Relaxed structures from a DFT study of gaseous OsO2F; name: fluorodioxoosmium

They can include metastable forms and fragments. An ion may have rearranged or come apart. Learned potentials proposed many of the starting structures.

The neutral form of OsO2F (1 F, 2 O and 1 Os atoms, doublet), relaxed in ωB97X-D3(BJ):
4
pbc="F F F"
Os 0.058 0.027 -0.005
O 0.359 1.02 -1.312
O 1.199 -0.292 1.169
F -1.616 -0.755 0.148

The cation of OsO2F (1 F, 2 O and 1 Os atoms, charge +1, singlet), relaxed in ωB97X-D3(BJ):
4
pbc="F F F"
Os -0.018 -0.008 0.002
O 0.492 0.922 -1.25
O 1.172 -0.187 1.117
F -1.646 -0.727 0.13

The anion of OsO2F (1 F, 2 O and 1 Os atoms, charge -1, singlet), relaxed in ωB97X-D3(BJ):
4
pbc="F F F"
Os 0.133 0.079 -0.009
O 0.198 1.111 -1.36
O 1.206 -0.278 1.262
F -1.536 -0.912 0.107
